Relaxed structures: Si0.78125Ge0.21875/Si0.375Ge0.625 on Si(001)

Each layer is strained to the substrate's lattice, and an alloy is one quasirandom cell.

A superlattice of the two layers (Ge37Si59), relaxed in r2SCAN:
96
Lattice="7.682 0 0 0 7.682 0 0 0 33.4838" pbc="T T T"
Si 7.673 0 0.698
Si 7.67 3.84 0.704
Ge 3.852 3.865 0.688
Si 3.849 7.658 0.692
Si 1.917 0.023 2.028
Si 1.9 3.817 2.057
Si 5.782 3.853 2.094
Si 5.764 7.669 2.066
Si 1.918 1.908 3.42
Si 5.765 1.912 3.426
Ge 1.914 5.773 3.428
Si 5.769 5.769 3.456
Si 0.004 1.913 4.793
Si 3.839 1.892 4.774
Si 3.857 5.79 4.814
Si 7.667 5.769 4.832
Si 3.843 0.013 6.187
Si 7.681 0.009 6.178
Si 0.023 3.833 6.157
Ge 3.818 3.829 6.166
Si 1.912 0.021 7.538
Si 5.771 0.025 7.543
Si 1.892 3.82 7.564
Ge 5.793 3.817 7.571
Si 1.887 1.912 8.924
Si 5.795 1.888 8.949
Ge 1.912 5.769 8.948
Ge 5.77 5.798 8.975
Si 0.003 1.91 10.331
Ge 3.838 1.89 10.301
Si 0.007 5.77 10.382
Si 3.834 5.788 10.355
Si 0.004 0.011 11.722
Si 0 3.828 11.709
Ge 3.842 3.851 11.733
Si 3.838 7.671 11.736
Si 1.917 0.024 13.081
Si 5.766 0.005 13.086
Si 1.891 3.815 13.099
Si 5.793 3.834 13.108
Si 5.772 5.766 14.448
Si 1.915 1.912 14.469
Si 5.769 1.915 14.466
Ge 1.912 5.768 14.473
Si 0 1.909 15.841
Si 3.842 1.916 15.822
Si 3.878 5.766 15.834
Si 7.646 5.772 15.852
Si 3.87 0.002 17.195
Si 3.85 3.84 17.169
Si 7.675 3.844 17.18
Si 7.654 7.68 17.217
Si 5.756 0.022 18.593
Ge 5.759 3.816 18.586
Ge 1.925 3.875 18.569
Ge 1.928 7.649 18.589
Ge 1.919 1.929 20.001
Si 5.761 1.897 19.985
Si 1.945 5.753 20.026
Ge 5.736 5.785 20.011
Ge 3.873 1.923 21.412
Ge 7.648 1.923 21.421
Ge 0.026 5.758 21.429
Si 3.818 5.757 21.42
Ge 3.833 7.658 22.836
Ge 0.007 0.003 22.878
Ge 7.657 3.837 22.899
Ge 3.865 3.864 22.858
Ge 1.934 0.028 24.327
Ge 1.933 3.814 24.326
Si 5.747 3.848 24.3
Ge 5.748 7.674 24.299
Ge 5.729 1.949 25.724
Ge 5.732 5.733 25.731
Si 1.951 1.919 25.755
Ge 1.948 5.765 25.762
Ge 0.021 1.924 27.153
Si 3.82 1.922 27.155
Si 3.852 5.762 27.177
Ge 7.669 5.76 27.177
Si 3.866 0.005 28.525
Si 3.836 3.838 28.513
Si 7.656 0.003 28.564
Si 0.005 3.841 28.563
Si 5.754 0.025 29.925
Ge 5.748 3.815 29.931
Ge 1.934 3.873 29.947
Ge 1.927 7.653 29.928
Si 5.758 1.893 31.326
Ge 5.733 5.791 31.346
Ge 1.921 1.916 31.362
Si 1.946 5.769 31.379
Ge 3.88 1.889 32.766
Ge 7.64 1.918 32.776
Ge 0.018 5.763 32.778
Si 3.824 5.791 32.767
